Relaxed structures: I41/amd WB(001) on P63/mmc C(0001)

5 cells of WB(001) on 9 of C(0001), with [1-10] along [1-100]; the film is strained by +0.1% and −3.7% in the plane and +1.8% along its normal. The learned potential PET-MAD placed the film on the substrate, for up to three pairs of terminations. DFT then relaxed up to 6 Å on each side of the interface, with the rest of the substrate held and the rest of the film rigid, and the same atoms of each slab alone.

The interface (30 B, 72 C and 30 W atoms), relaxed in r2SCAN+rVV10:
132
Lattice="0 4.2539 0 -11.052 -2.1269 0 0 0 40.32" pbc="T T F"
C -8.615 -0.713 7.356
C -6.159 -0.713 7.356
C -9.843 -0.005 7.356
C -7.387 -0.005 7.356
C -4.931 -0.005 7.356
C -2.475 -0.005 7.356
C -9.843 1.413 7.356
C -7.387 1.413 7.356
C -4.931 1.413 7.356
C -2.475 1.413 7.356
C -0.019 1.413 7.356
C -8.615 2.122 7.356
C -6.159 2.122 7.356
C -3.703 2.122 7.356
C -1.247 2.122 7.356
C -3.703 3.541 7.356
C -1.247 3.541 7.356
C -0.019 4.249 7.356
C -9.83 -1.42 10.86
C -9.83 -0.002 10.86
C -7.374 -0.002 10.86
C -4.918 -0.002 10.86
C -2.462 -0.002 10.86
C -8.602 0.707 10.86
C -6.146 0.707 10.86
C -3.69 0.707 10.86
C -1.234 0.707 10.86
C -8.602 2.125 10.86
C -6.146 2.125 10.86
C -3.69 2.125 10.86
C -1.234 2.125 10.86
C -7.374 2.834 10.86
C -4.918 2.834 10.86
C -2.462 2.834 10.86
C -0.006 2.834 10.86
C -0.006 4.252 10.86
C -8.613 -0.328 14.218
C -6.156 -0.328 14.218
C -3.7 -0.329 14.219
C -9.841 0.382 14.217
C -7.385 0.381 14.219
C -4.928 0.382 14.218
C -2.473 0.382 14.217
C -0.014 0.381 14.218
C -9.838 1.798 14.219
C -7.384 1.798 14.218
C -4.928 1.799 14.218
C -2.472 1.798 14.22
C -0.017 1.798 14.22
C -8.611 2.51 14.219
C -6.156 2.509 14.22
C -3.7 2.509 14.217
C -1.245 2.509 14.217
C -1.244 3.926 14.22
C -11.041 -1.705 17.568
C -9.813 -0.995 17.576
C -7.358 -0.995 17.566
C -9.813 0.423 17.568
C -7.357 0.422 17.568
C -4.902 0.423 17.567
C -2.445 0.421 17.562
C -11.041 1.132 17.569
C -8.586 1.133 17.562
C -6.13 1.131 17.567
C -3.674 1.132 17.572
C -1.218 1.131 17.562
C -8.584 2.549 17.559
C -6.131 2.547 17.57
C -3.675 2.55 17.563
C -1.218 2.549 17.572
C -4.903 3.26 17.57
C -2.448 3.258 17.564
B -7.762 -1.216 20.802
B -9.971 0.913 20.804
B -5.55 0.911 20.798
B -1.131 0.911 20.796
B -3.341 3.039 20.806
W -9.97 -1.217 21.272
W -7.763 0.912 21.275
W -3.342 0.91 21.273
W -5.55 3.038 21.274
W -1.131 3.039 21.275
W -7.762 -1.214 23.114
W -9.972 0.914 23.116
W -5.551 0.914 23.113
W -1.13 0.914 23.113
W -3.341 3.041 23.116
B -9.972 -1.213 23.814
B -7.761 0.914 23.814
B -3.341 0.914 23.814
B -5.552 3.041 23.814
B -1.131 3.041 23.814
B -8.867 -0.149 24.866
B -4.447 -0.149 24.865
B -6.656 1.978 24.865
B -2.235 1.978 24.865
B -0.025 4.105 24.865
W -6.656 -0.149 25.58
W -2.235 -0.148 25.579
W -8.866 1.978 25.579
W -4.446 1.978 25.58
W -0.025 1.978 25.58
W -8.866 -0.148 27.386
W -4.446 -0.148 27.386
W -6.656 1.979 27.386
W -2.235 1.979 27.386
W -0.025 4.106 27.386
B -6.657 -0.147 28.101
B -2.236 -0.147 28.101
B -8.868 1.98 28.101
B -4.447 1.98 28.101
B -0.026 1.98 28.101
B -9.974 -1.21 29.181
B -7.764 0.917 29.181
B -3.343 0.917 29.181
B -5.553 3.044 29.181
B -1.133 3.044 29.181
W -7.762 -1.211 29.84
W -9.972 0.916 29.84
W -5.552 0.916 29.84
W -1.131 0.916 29.84
W -3.341 3.043 29.84
W -9.974 -1.211 31.687
W -7.764 0.916 31.687
W -3.343 0.916 31.687
W -5.553 3.043 31.687
W -1.132 3.043 31.687
B -7.765 -1.211 32.185
B -9.975 0.916 32.185
B -5.554 0.916 32.185
B -1.133 0.916 32.185
B -3.344 3.043 32.185

The strained slab of I41/amd WB(001) alone (30 B and 30 W atoms), relaxed in r2SCAN+rVV10:
60
Lattice="0 4.2539 0 -11.052 -2.1269 0 0 0 25.6" pbc="T T F"
B -7.746 -0.864 7.108
B -9.957 1.263 7.108
B -5.536 1.263 7.108
B -1.115 1.263 7.108
B -3.325 3.39 7.108
W -9.956 -0.864 7.59
W -5.536 -0.864 7.59
W -7.746 1.263 7.59
W -3.325 1.263 7.59
W -1.115 3.39 7.59
W -7.746 -0.864 9.426
W -9.957 1.263 9.426
W -5.536 1.263 9.426
W -1.115 1.263 9.426
W -3.325 3.39 9.426
B -9.957 -0.864 10.127
B -5.536 -0.864 10.127
B -7.746 1.263 10.127
B -3.325 1.263 10.127
B -1.115 3.39 10.127
B -8.851 0.199 11.178
B -4.43 0.199 11.178
B -0.01 0.199 11.178
B -6.641 2.326 11.178
B -2.22 2.326 11.178
W -6.641 0.199 11.892
W -2.22 0.199 11.892
W -8.851 2.326 11.892
W -4.431 2.326 11.892
W -0.01 2.326 11.892
W -8.851 0.199 13.698
W -4.43 0.199 13.698
W -0.009 0.199 13.698
W -6.641 2.326 13.698
W -2.22 2.326 13.698
B -6.642 0.2 14.414
B -2.221 0.2 14.414
B -8.852 2.327 14.414
B -4.432 2.327 14.414
B -0.011 2.327 14.414
B -9.959 -0.863 15.494
B -5.538 -0.863 15.494
B -7.749 1.264 15.494
B -3.328 1.264 15.494
B -1.117 3.391 15.494
W -7.747 -0.864 16.152
W -9.957 1.263 16.152
W -5.536 1.263 16.152
W -1.115 1.263 16.152
W -3.326 3.39 16.152
W -9.959 -0.863 17.999
W -5.538 -0.863 17.999
W -7.748 1.264 17.999
W -3.328 1.264 17.999
W -1.117 3.39 17.999
B -7.749 -0.864 18.498
B -9.96 1.263 18.498
B -5.539 1.263 18.498
B -1.118 1.263 18.498
B -3.329 3.39 18.498
